Relaxed structures: amorphous SiO2/HfO2 with an oxide layer of 75% P and 25% B

Each slab has the added oxide between SiO2 below and HfO2 above. Learned potentials melted, quenched and relaxed it. DFT then relaxed only its middle, for up to 12 steps.

A slab (B2Hf24O114P6Si24), relaxed in r2SCAN:
170
Lattice="10.5 0 0 0 10.5 0 0 0 30" pbc="T T F"
O 5.556 5.339 5.297
O 2.915 6.08 5.324
O 3.831 10.454 5.337
O 4.749 7.971 5.418
O 6.627 9.704 5.44
O 1.243 9.675 5.571
O 7.293 3.114 5.849
Si 4.431 6.442 5.803
O 9.223 9.119 5.839
Si 5.069 9.499 5.876
O 1.045 4.351 5.958
O 0.517 7.113 5.956
Si 2.395 0.167 6.135
O 1.891 1.73 6.19
Si 1.555 5.878 6.213
O 9.864 2.401 6.261
Si 6.113 4.17 6.295
Si 0.204 8.68 6.348
Si 7.862 9.688 6.517
Si 0.844 2.901 6.694
Si 8.362 2.306 6.827
O 4.822 3.277 6.768
O 8.015 0.734 7.006
O 4.457 6.346 7.417
O 5.171 9.845 7.475
O 6.718 4.893 7.634
O 2.683 10.059 7.621
O 7.599 8.615 7.732
O 1.917 5.953 7.795
O 0.293 8.938 7.955
Si 4.509 2.993 8.347
O 8.348 3.036 8.298
O 0.941 3.118 8.307
O 3.85 1.557 8.546
Si 3.371 5.82 8.479
Si 4.021 10.445 8.457
Si 7.117 3.914 8.878
O 3.652 4.265 8.897
O 1.141 0.698 9.056
O 5.891 2.906 9.172
Si 7.179 8.441 9.295
Si 0.659 9.684 9.354
Si 0.916 2.192 9.619
O 5.818 7.626 9.655
O 3.466 6.594 9.864
O 8.371 7.535 9.948
O 4.191 9.87 9.901
O 7.032 9.841 10.127
O 1.799 8.898 10.213
O 9.949 2.172 10.322
O 7.403 4.627 10.289
O 9.92 9.988 10.389
Si 4.725 7.092 10.734
O 2.001 2.428 10.818
Si 3.136 9.376 11.017
Si 9.766 0.874 11.288
Si 8.667 7.458 11.532
O 5.435 5.909 11.588
Si 6.867 5.164 11.717
O 10.259 7.358 11.739
O 3.985 8.171 11.714
Si 7.298 10.071 11.722
O 8.29 0.842 11.911
O 2.824 0.11 11.969
Si 1.994 1.5 12.186
O 8.008 6.159 12.243
O 8.018 8.728 12.278
O 0.436 1.022 12.401
O 5.992 10.356 12.616
O 6.693 3.973 12.828
B 0.4 7.341 12.914
O 2.668 2.234 13.436
O 0.752 6.129 13.468
O 0.672 8.534 13.532
O 5.854 2.019 14.048
O 9.757 4.331 14.14
Si 5.929 0.326 14.181
P 6.73 3.257 14.207
O 8.144 2.713 14.477
O 1.969 10.264 14.648
P 0.12 5.48 14.744
O 2.665 7.721 14.768
P 1.614 8.812 14.769
O 4.549 0.051 14.883
O 7.304 10.305 14.853
B 9.166 3.462 15.076
Hf 3.075 1.411 15.199
O 6.277 4.156 15.32
O 9.798 6.495 15.485
O 1.268 4.899 15.565
O 9.442 0.354 16.046
O 1.29 1.98 16.055
O 0.883 8.721 16.119
O 9.479 3.46 16.336
P 8.014 10.254 16.313
Hf 2.523 6.538 16.524
O 8.309 8.764 16.587
O 4.228 2.387 16.684
O 3.636 4.999 16.742
O 6.109 6.66 16.968
Hf 0.607 0.28 17.143
Hf 5.471 4.594 17.25
O 7.198 0.499 17.279
O 2.787 0.529 17.408
Hf 9.841 7.623 17.392
O 3.855 7.781 17.361
Hf 0.701 3.491 17.454
O 1.059 6.435 17.743
P 3.505 1.814 17.971
P 5.186 7.337 17.992
O 0.081 1.658 18.425
O 2.504 2.885 18.416
O 0.12 9.238 18.543
O 8.948 6.571 18.63
O 5.917 3.646 18.843
O 10.156 4.105 18.944
O 4.888 6.072 18.885
O 5.634 8.504 18.865
O 4.467 1.385 19.035
O 7.795 1.955 20.168
O 2.591 9.14 20.224
Hf 9.691 2.158 20.258
Hf 9.511 5.591 20.29
Hf 5.87 2.136 20.436
O 7.614 5.378 20.494
Hf 4.502 9.102 20.523
Hf 0.662 9.108 20.619
Hf 5.754 5.5 20.724
O 10.26 0.341 21.041
O 10.259 7.374 21.039
O 5.11 0.348 21.172
O 4.964 3.764 21.208
O 4.892 7.295 21.209
O 9.925 3.823 21.27
O 0.977 2.083 22.831
O 6.227 2.083 22.829
O 0.979 5.584 22.833
O 6.228 5.585 22.831
O 0.982 9.078 22.836
O 6.229 9.081 22.832
O 3.701 2.091 23.025
O 8.95 2.082 23.023
O 3.699 5.594 23.027
O 8.951 5.586 23.027
O 3.701 9.089 23.026
O 8.953 9.083 23.026
Hf 4.816 0.339 23.312
Hf 10.067 0.334 23.314
Hf 4.816 3.842 23.313
Hf 10.066 3.835 23.314
Hf 4.818 7.34 23.315
Hf 10.07 7.335 23.318
Hf 2.23 2.09 24.415
Hf 7.478 2.083 24.413
Hf 2.23 5.59 24.419
Hf 7.481 5.584 24.416
Hf 2.233 9.088 24.42
Hf 7.482 9.083 24.416
O 0.935 0.339 24.788
O 3.377 0.341 24.837
O 6.183 0.338 24.787
O 8.626 0.333 24.838
O 0.934 3.84 24.789
O 3.377 3.841 24.839
O 6.184 3.838 24.787
O 8.626 3.832 24.837
O 0.939 7.334 24.794
O 3.382 7.342 24.846
O 6.189 7.335 24.789
O 8.631 7.335 24.844

A slab (B2Hf24O114P6Si24), relaxed in r2SCAN:
170
Lattice="10.5 0 0 0 10.5 0 0 0 30" pbc="T T F"
O 7.792 6.409 5.318
O 9.318 0.576 5.432
O 5.131 6.697 5.426
O 4.4 3.028 5.508
O 6.5 4.325 5.471
O 0.735 9.336 5.456
O 9.634 3.344 5.602
O 1.735 3.892 5.693
O 2.828 7.731 5.715
O 7.236 1.981 5.757
O 10.344 5.91 5.809
Si 6.416 5.857 5.893
Si 8.843 1.992 6.092
Si 5.953 2.95 6.073
O 9.013 8.357 6.072
Si 0.259 4.372 6.213
Si 9.833 9.723 6.168
Si 9.035 6.769 6.274
Si 2.049 9.017 6.313
Si 3.193 3.701 6.421
O 2.794 10.474 6.421
Si 3.943 6.858 6.529
O 3.531 5.275 6.902
O 3.059 2.506 7.544
O 6.294 5.914 7.522
O 9.304 1.963 7.661
O 5.747 2.725 7.662
Si 2.815 0.906 7.773
O 0.318 4.396 7.84
O 8.743 6.346 7.846
O 4.352 7.884 7.765
O 1.593 8.544 7.796
O 9.842 10.011 7.768
Si 10.226 0.905 8.495
O 1.346 0.961 8.464
Si 7.461 5.685 8.624
O 3.918 0.04 8.659
O 7.516 4.09 8.941
Si 4.248 8.962 9.006
Si 6.361 2.983 9.106
O 1.429 6.348 9.248
Si 1.582 7.959 9.295
Si 0.57 4.98 9.363
O 5.666 9.035 9.762
O 6.949 1.717 9.924
O 5.113 3.593 9.912
O 6.845 6.386 9.934
O 3.022 8.386 9.933
O 9.806 1.04 10.015
O 0.342 8.616 10.078
O 1.407 3.903 10.258
O 9.759 5.327 10.326
O 8.214 8.901 10.627
Si 6.641 9.042 11.051
Si 9.721 8.748 11.231
Si 7.012 1.489 11.549
Si 4.903 3.604 11.508
Si 6.425 6.211 11.503
Si 9.97 1.109 11.613
O 3.422 2.975 11.718
Si 1.822 3.239 11.684
Si 9.332 5.824 11.84
O 6.517 10.463 11.839
O 5.212 5.18 11.89
O 0.801 1.99 11.966
O 6.188 7.756 11.97
O 8.535 1.715 12.11
O 7.769 5.595 12.142
O 9.764 7.364 12.075
O 10.097 10.062 12.118
O 5.998 2.596 12.19
O 1.763 4.251 12.967
O 9.953 4.9 12.999
P 0.648 4.67 13.989
O 0.203 3.337 14.685
O 1.031 5.761 14.868
O 9.97 0.6 15.388
O 6.255 1.09 15.953
O 3.756 0.613 16.095
Hf 10.219 2.492 16.348
O 1.492 9.897 16.329
O 9.79 8.699 16.385
P 10.377 10.079 16.447
O 8.213 3.291 16.535
O 4.952 3.53 16.509
O 8.691 5.699 16.474
O 5.29 9.253 16.491
P 5.202 0.293 16.649
O 1.7 1.817 16.828
B 7.954 4.668 16.82
O 4.682 6.913 16.933
P 2.422 0.503 17.029
O 7.002 7.754 17.449
O 0.201 3.997 17.483
P 5.536 8.017 17.513
Hf 6.376 2.693 17.551
O 6.799 4.839 17.616
O 2.448 5.023 17.742
Hf 4.402 5.002 17.694
O 10.121 0.324 17.771
Hf 9.065 7.25 17.754
O 5.396 0.721 18.133
O 0.393 6.423 18.095
O 2.893 0.006 18.334
P 1.008 5.046 18.278
O 5.048 8.534 18.885
O 5.044 3.464 19.047
O 8.866 8.747 19.107
O 7.651 3.106 19.239
O 5.088 5.917 19.427
O 8.396 6.321 19.525
O 0.989 4.579 19.709
Hf 6.866 5.032 19.831
O 1.322 8.79 19.911
Hf 10.293 10.102 19.876
O 0.738 1.36 20.072
Hf 4.707 10.431 20.076
O 8.639 0.568 20.447
O 3.448 1.305 20.545
O 2.849 6.961 20.493
B 2.389 8.237 20.458
O 5.993 1.284 20.826
Hf 8.043 7.988 20.871
Hf 7.925 2.195 21.017
Hf 4.542 2.845 20.969
Hf 1.004 2.993 20.977
Hf 4.787 7.345 20.957
O 3.414 9.103 21.092
O 6.185 9.015 21.204
O 6.609 6.482 21.3
O 9.632 3.464 21.445
O 2.856 3.797 21.485
O 6.379 3.822 21.453
O 9.671 8.96 21.513
O 1.063 2.548 23.098
O 4.56 2.549 23.098
O 8.061 2.55 23.099
O 1.063 7.799 23.09
O 4.563 7.8 23.09
O 8.064 7.8 23.091
O 1.063 5.075 23.288
O 4.559 5.075 23.285
O 8.061 5.076 23.287
O 1.062 10.326 23.288
O 4.567 10.328 23.287
O 8.066 10.329 23.284
Hf 2.811 3.958 23.58
Hf 6.31 3.96 23.577
Hf 9.811 3.96 23.579
Hf 2.815 9.212 23.57
Hf 6.316 9.212 23.571
Hf 9.813 9.211 23.573
Hf 1.063 1.295 24.681
Hf 4.565 1.295 24.681
Hf 8.064 1.296 24.681
Hf 1.064 6.547 24.675
Hf 4.562 6.548 24.673
Hf 8.063 6.548 24.675
O 2.811 7.84 25.043
O 6.313 7.843 25.045
O 9.815 7.841 25.047
O 2.815 0.146 25.101
O 6.318 0.148 25.103
O 9.811 0.147 25.105
O 2.81 2.588 25.056
O 6.308 2.592 25.054
O 9.815 2.59 25.054
O 2.813 5.398 25.105
O 6.31 5.402 25.099
O 9.811 5.4 25.102

A slab (B2Hf24O114P6Si24), relaxed in r2SCAN:
170
Lattice="10.5 0 0 0 10.5 0 0 0 30" pbc="T T F"
O 3.676 7.601 5.236
O 3.082 10.198 5.37
O 2.122 2.226 5.533
O 2.661 4.949 5.526
O 5.307 5.463 5.451
O 0.123 4.007 5.728
O 5.762 9.239 5.743
Si 3.829 6.07 5.833
Si 4.127 9.036 5.915
O 0.396 0.261 5.961
O 7.866 4.524 5.985
O 7.292 7.121 5.976
O 8.358 9.813 6.04
Si 1.979 0.696 6.109
O 8.884 2.026 6.086
Si 1.704 3.715 6.089
Si 6.698 5.622 6.332
Si 9.169 3.607 6.41
Si 7.172 8.71 6.409
Si 9.377 0.523 6.538
O 3.804 6.419 7.416
O 4.008 9.13 7.532
O 2.336 0.606 7.703
O 1.901 3.538 7.692
O 6.119 5.39 7.884
O 9.402 3.874 7.995
O 7.287 8.563 8.043
O 9.405 0.626 8.165
O 8.967 6.445 8.279
Si 3.455 10.267 8.527
Si 4.685 5.792 8.607
Si 9.754 5.168 8.9
O 4.608 0.813 9.05
O 0.86 5.498 8.952
Si 8.414 7.812 8.953
Si 2.034 4.331 9.097
O 3.62 4.708 9.214
O 9.693 8.759 9.187
Si 9.521 10.331 9.537
O 4.976 6.744 9.882
O 2.732 9.812 9.931
O 0.315 0.293 10.324
O 8.209 0.091 10.418
Si 5.226 1.322 10.446
O 1.759 3.4 10.424
O 9.261 4.974 10.412
O 7.693 7.543 10.351
O 6.461 2.39 10.634
O 4.032 2.215 11.005
Si 1.651 10.315 11.056
O 5.752 0.013 11.292
O 1.06 6.487 11.412
Si 4.739 6.682 11.488
Si 2.586 2.57 11.564
Si 7.33 10.472 11.768
O 1.975 1.129 11.945
O 3.495 7.605 11.917
Si 7.525 7.59 11.946
Si 9.046 5.017 12.007
O 4.515 5.166 11.973
O 1.398 9.1 12.1
Si 6.922 2.688 12.199
O 8 3.845 12.246
O 6.001 7.244 12.29
Si 1.939 7.6 12.258
O 8.502 6.46 12.541
O 7.763 9.096 12.507
O 7.551 1.271 12.718
B 0.796 5.912 12.666
O 10.454 4.867 12.831
O 2.902 3.409 12.928
O 5.629 3.078 13.108
Si 4.368 4.083 13.152
O 1.485 6.702 13.594
O 4.404 4.826 14.602
O 8.331 3.956 14.856
O 0.089 2.982 15.62
O 2.023 1.246 15.845
O 10.097 0.498 15.977
P 9.098 3.552 16.018
O 3.514 6.574 15.995
P 3.977 5.061 16.073
P 0.626 1.62 16.235
O 2.678 8.866 16.384
O 3.039 4.139 16.675
O 5.403 5.142 16.806
O 9.445 4.883 16.931
O 8.536 2.555 17.023
O 4.921 9.968 16.963
P 2.984 7.574 17.128
Hf 3.053 0.206 17.405
O 7.143 0.41 17.427
O 6.925 8.433 17.588
P 6.176 9.76 17.746
Hf 9.087 0.632 17.774
O 0.521 1.762 17.779
O 3.989 1.779 17.943
O 1.839 7.081 17.969
B 5.849 4.837 18.052
O 7.253 4.695 18.229
O 4.132 7.706 18.17
P 8.754 5.203 18.305
O 8.846 6.656 18.621
O 2.425 9.829 19.129
O 5.142 4.527 19.157
O 9.126 9.651 19.17
O 9.305 4.229 19.343
O 5.969 9.723 19.322
O 9.179 1.672 19.529
O 2.153 4.115 19.48
Hf 7.636 8.172 19.545
O 2.104 1.7 19.745
O 5.861 1.994 19.731
Hf 3.825 2.747 19.651
Hf 0.519 2.873 19.926
Hf 2.867 7.917 19.864
Hf 7.561 2.827 20.103
O 6.639 6.732 20.291
O 1.345 6.928 20.561
O 3.872 6.494 20.874
Hf 9.337 0.076 21.111
Hf 2.148 0.215 21.111
Hf 5.762 0.355 21.095
Hf 2.13 5.266 21.127
Hf 5.512 5.397 21.142
O 3.997 1.272 21.208
O 7.55 1.324 21.433
O 0.349 1.41 21.363
O 3.679 9.199 21.407
O 7.535 9.228 21.37
O 0.535 4.026 21.532
O 3.946 3.991 21.505
O 7.149 4.096 21.474
O 0.458 9.408 21.506
O 2.16 5.204 23.192
O 5.662 5.207 23.194
O 9.151 5.205 23.196
O 2.158 10.453 23.188
O 5.658 10.455 23.182
O 9.149 10.455 23.184
O 2.163 2.675 23.381
O 5.659 2.678 23.386
O 9.157 2.679 23.384
O 2.161 7.925 23.384
O 5.664 7.925 23.387
O 9.16 7.925 23.384
Hf 0.411 3.792 23.673
Hf 3.911 3.792 23.674
Hf 7.409 3.795 23.677
Hf 0.41 9.04 23.669
Hf 3.913 9.039 23.668
Hf 7.41 9.041 23.668
Hf 2.16 1.203 24.771
Hf 5.659 1.201 24.771
Hf 9.157 1.204 24.77
Hf 2.162 6.455 24.776
Hf 5.662 6.454 24.78
Hf 9.16 6.455 24.78
O 0.412 5.158 25.147
O 3.911 5.157 25.149
O 0.403 10.408 25.14
O 3.912 10.405 25.141
O 7.405 10.408 25.142
O 0.411 2.348 25.193
O 3.908 2.347 25.2
O 7.408 2.35 25.2
O 7.408 5.158 25.158
O 0.411 7.601 25.198
O 3.911 7.6 25.198
O 7.413 7.603 25.202

A slab (B2Hf24O114P6Si24), relaxed in r2SCAN:
170
Lattice="10.5 0 0 0 10.5 0 0 0 30" pbc="T T F"
O 2.317 4.683 5.229
O 4.77 3.497 5.423
O 10.159 4.002 5.392
O 4.715 6.122 5.5
O 7.372 3.883 5.781
Si 3.841 4.795 5.822
O 1.594 2.268 6.003
Si 1.159 3.825 6.018
O 6.919 7.622 6.033
O 6.469 1.469 6.255
Si 6.066 3.047 6.306
Si 8.874 3.632 6.343
O 2.811 0.039 6.375
O 8.157 9.908 6.376
Si 5.41 7.195 6.51
O 8.982 2.022 6.637
O 4.389 8.449 6.578
O 9.612 7.793 6.79
Si 7.846 0.887 6.932
Si 8.081 8.376 6.917
Si 2.26 1.358 7.152
Si 3.17 9.232 7.269
O 3.602 4.779 7.421
O 1.856 8.238 7.435
O 1.033 4.197 7.604
O 8.996 4.578 7.666
O 5.712 3.369 7.878
Si 0.318 7.854 7.911
O 3.384 2.216 7.964
O 5.585 6.609 8.025
O 1.217 0.791 8.254
Si 4.162 3.597 8.363
O 7.768 0.681 8.518
Si 10.361 4.846 8.518
O 7.567 8.204 8.477
O 3.718 9.927 8.645
O 0.245 6.421 8.684
O 10.392 9.069 8.887
Si 0.183 0.097 9.208
Si 6.331 7.461 9.229
O 5.598 0.902 9.764
Si 7.173 1.26 9.889
O 4.057 3.973 9.943
O 10.147 4.041 9.901
O 5.481 8.646 9.926
Si 4.693 10.056 9.919
O 7.684 2.792 10.018
O 10.073 0.922 10.314
O 6.769 6.449 10.367
Si 8.933 3.471 10.862
O 7.757 0.424 11.112
O 3.825 10.278 11.253
Si 4.312 3.861 11.571
O 8.313 4.757 11.557
Si 6.998 5.634 11.754
O 4.272 2.289 11.917
O 9.405 2.456 12.023
O 5.666 4.692 11.959
Si 9.041 0.857 12.069
O 10.086 10.146 12.374
Si 4.07 0.797 12.515
O 3.076 4.51 12.476
O 7.14 8.9 12.759
O 7.466 6.63 12.938
B 8.011 7.889 13.062
O 5.463 0.41 13.209
B 10.157 9.243 13.408
O 2.799 0.514 13.467
O 8.146 0.783 13.493
O 9.315 8.148 13.452
Si 6.896 10.284 13.549
P 2.938 4.32 14.063
O 1.376 4.013 14.311
O 0.687 9.468 14.307
Si 1.631 0.284 14.563
O 0.689 1.619 14.566
O 3.785 3.234 14.57
O 3.133 5.74 14.641
O 6.775 9.719 15.091
P 0.477 3.035 15.226
O 9.59 3.469 15.277
O 2.274 0.154 16.051
O 4.885 0.361 16.24
O 9.039 7.764 16.377
O 3.668 8.454 16.359
P 6.374 10.407 16.394
Hf 3.229 6.525 16.525
O 1.167 2.912 16.639
O 7.33 1.047 16.675
Si 3.561 10 16.787
O 4.078 4.712 17
O 1.438 6.189 17.023
O 5.885 2.976 17.26
O 6.373 9.364 17.485
P 8.594 7.174 17.624
P 4.557 3.477 17.739
O 7.308 6.321 17.65
O 3.486 2.434 18.103
Hf 7.5 2.173 18.395
O 3.464 10.236 18.396
O 9.651 6.354 18.512
Hf 1.19 2.524 18.568
O 9.657 2.621 18.655
O 3.288 6.879 18.726
O 8.366 8.258 18.824
Hf 1.284 6.253 18.972
O 8.32 0.449 19.146
O 0.909 8.338 19.135
O 4.953 4.099 19.176
O 7.704 4.091 19.164
O 1.829 4.293 19.204
O 0.97 0.452 19.323
O 5.88 1.137 19.393
Hf 6.465 5.664 19.407
O 5.89 7.622 19.46
Hf 6.722 9.552 19.49
Hf 4.061 0.716 20.045
P 1.121 9.566 19.986
Hf 9.313 4.122 20.474
Hf 4.154 7.59 20.464
Hf 9.262 7.562 20.53
Hf 9.529 1.025 20.617
Hf 3.479 4.382 20.566
O 10.447 5.871 20.701
O 4.976 9.548 20.665
O 3.029 2.382 20.816
O 0.232 2.648 20.787
O 2.437 9.481 20.794
O 5.013 5.792 20.893
O 7.859 6.028 20.888
O 8.088 2.417 21.002
O 2.505 6.121 20.983
O 10.421 9.512 20.962
O 7.878 9.205 21.078
O 3.796 0.697 22.619
O 9.048 0.69 22.627
O 3.794 4.198 22.624
O 9.045 4.195 22.627
O 3.79 7.705 22.622
O 9.042 7.694 22.626
O 1.271 0.697 22.814
O 6.522 0.696 22.82
O 1.269 4.198 22.815
O 6.522 4.197 22.821
O 1.266 7.699 22.815
O 6.517 7.697 22.818
Hf 2.387 2.448 23.105
Hf 7.637 2.446 23.113
Hf 7.634 5.948 23.112
Hf 2.383 5.95 23.106
Hf 2.386 9.448 23.104
Hf 7.635 9.446 23.111
Hf 5.05 0.695 24.205
Hf 10.304 0.694 24.207
Hf 5.05 4.196 24.208
Hf 10.302 4.195 24.208
Hf 5.047 7.698 24.206
Hf 10.3 7.696 24.208
O 0.951 2.445 24.628
O 3.758 2.449 24.576
O 6.198 2.446 24.634
O 9.011 2.448 24.582
O 0.948 5.947 24.631
O 6.195 5.947 24.634
O 9.008 5.948 24.581
O 3.754 5.952 24.577
O 0.95 9.447 24.631
O 6.197 9.444 24.633
O 9.008 9.445 24.584
O 3.757 9.453 24.577

A slab (B2Hf24O114P6Si24), relaxed in r2SCAN:
170
Lattice="10.5 0 0 0 10.5 0 0 0 30" pbc="T T F"
O 1.498 8.148 5.175
O 4.139 8.991 5.305
O 9.318 9.075 5.277
O 6.758 9.815 5.545
O 3.448 6.298 5.595
Si 2.994 7.885 5.778
Si 0.307 8.926 5.966
O 0.81 10.486 6.069
Si 5.265 9.789 6.231
Si 8.231 9.89 6.203
O 5.073 0.924 6.405
O 8.931 0.849 6.595
O 4.364 3.748 6.636
O 0.397 2.699 6.847
Si 3.603 5.219 6.856
Si 0.012 1.104 6.958
Si 4.455 2.186 7.242
O 2.082 4.79 7.286
O 2.952 1.601 7.441
O 2.825 8.132 7.386
O 10.45 8.149 7.385
O 5.263 8.869 7.608
O 8.076 9.159 7.636
Si 1.056 3.74 7.956
O 4.382 6.175 7.964
O 8.307 6.559 8.056
Si 4.171 7.804 8.244
Si 9.045 8.014 8.214
O 0.596 0.721 8.456
O 5.297 2.321 8.641
Si 2.056 1.378 8.774
O 6.665 4.502 8.757
O 10.365 4.466 8.763
O 1.8 2.932 9.17
Si 7.531 5.79 9.232
Si 5.831 3.444 9.678
O 3.981 8.178 9.775
O 9.377 8.209 9.796
O 2.612 0.519 9.999
O 6.544 6.846 9.971
Si 10.078 4.67 10.327
O 8.636 5.405 10.368
O 4.484 3.852 10.513
O 6.873 3.132 10.901
O 0.756 5.537 10.981
O 9.927 3.315 11.183
Si 3.842 8.165 11.38
Si 9.337 8.333 11.41
Si 2.707 0.475 11.622
Si 6.583 7.014 11.594
O 2.7 7.104 11.732
O 9.492 9.873 11.831
O 3.7 1.672 12.002
Si 4.048 3.244 11.98
O 5.268 7.817 12.041
O 7.936 7.788 12.005
O 3.405 9.584 11.985
Si 1.259 6.549 12.138
O 6.518 5.549 12.234
O 0.1 7.668 12.181
Si 6.748 3.959 12.334
O 1.287 0.552 12.428
O 2.696 4.01 12.366
Si 9.561 3.112 12.75
Si 10.264 0.256 12.915
O 9.357 1.561 13.012
O 5.346 3.414 12.963
O 8.136 3.777 13.134
O 0.312 3.584 13.647
O 1.441 5.854 13.598
Si 1.783 4.265 13.682
O 10.149 10.195 14.48
O 2.636 3.694 14.902
O 5.83 9.537 14.889
O 3.97 1.664 15.092
O 8.05 0.654 15.631
B 3.049 2.554 15.604
P 9.521 0.445 15.731
O 6.474 2.722 15.698
Hf 5.655 0.906 15.811
O 7.352 7.708 15.941
P 6.02 8.481 15.99
O 10.479 1.538 16.136
O 4.829 7.525 16.053
O 7.659 4.792 16.32
P 6.52 3.837 16.73
O 5.202 4.644 16.653
O 2.468 2.429 16.823
O 10.283 6.045 16.901
O 9.727 9.8 16.861
O 2.355 6.167 17.046
O 6.01 9.383 17.285
Hf 8.198 6.401 17.354
O 4.784 1.349 17.509
Hf 4.409 6.201 17.615
P 1.029 5.963 17.761
Hf 0.813 2.59 17.888
O 6.717 3.317 18.146
O 9.391 2.576 18.224
O 6.32 6.826 18.3
O 9.101 7.993 18.331
P 9.383 9.468 18.342
O 0.988 4.618 18.58
O 3.171 10.376 18.792
P 4.314 0.882 18.881
O 0.992 7.006 18.928
O 8.169 10.188 18.93
O 8.287 5.241 19.068
O 4.109 7.879 19.113
O 0.206 9.758 19.131
O 3.975 5.032 19.153
Hf 5.95 8.632 19.33
O 5.558 0.17 19.452
O 1.22 1.851 19.635
Hf 8.252 3.163 19.62
Hf 2.291 8.587 19.697
O 3.982 2.094 19.754
O 7.605 7.757 20.416
O 6.72 2.226 20.565
Hf 4.175 3.894 20.619
Hf 0.426 0.574 20.835
O 9.166 1.501 20.765
Hf 7.359 0.462 20.882
Hf 0.901 5.786 20.876
Hf 7.697 5.782 20.927
B 8.858 8.1 20.941
O 9.608 6.984 21.147
O 2.17 7.166 21.093
O 9.176 4.357 21.245
O 5.975 4.694 21.212
O 2.012 9.777 21.212
O 2.293 4.323 21.307
O 6.057 9.394 21.328
O 9.198 9.387 21.295
O 0.597 0.382 22.98
O 4.082 0.375 22.975
O 7.602 0.377 22.98
O 0.598 5.631 22.975
O 4.098 5.627 22.978
O 7.58 5.63 22.98
O 0.592 3.108 23.178
O 4.091 3.098 23.161
O 7.586 3.104 23.168
O 0.597 8.354 23.167
O 4.095 8.35 23.169
O 7.598 8.354 23.177
Hf 2.345 4.221 23.459
Hf 5.837 4.224 23.463
Hf 9.339 4.219 23.46
Hf 2.345 9.472 23.461
Hf 5.845 9.465 23.459
Hf 9.348 9.473 23.466
Hf 0.593 1.635 24.564
Hf 4.089 1.635 24.556
Hf 7.589 1.637 24.558
Hf 0.597 6.888 24.558
Hf 4.094 6.884 24.562
Hf 7.593 6.883 24.564
O 2.341 0.344 24.936
O 5.839 0.343 24.922
O 9.347 0.345 24.938
O 2.346 5.594 24.93
O 5.839 5.592 24.941
O 9.342 5.594 24.926
O 2.346 2.786 24.987
O 5.836 2.784 24.987
O 9.335 2.785 24.986
O 2.344 8.036 24.988
O 5.843 8.034 24.989
O 9.349 8.034 24.99
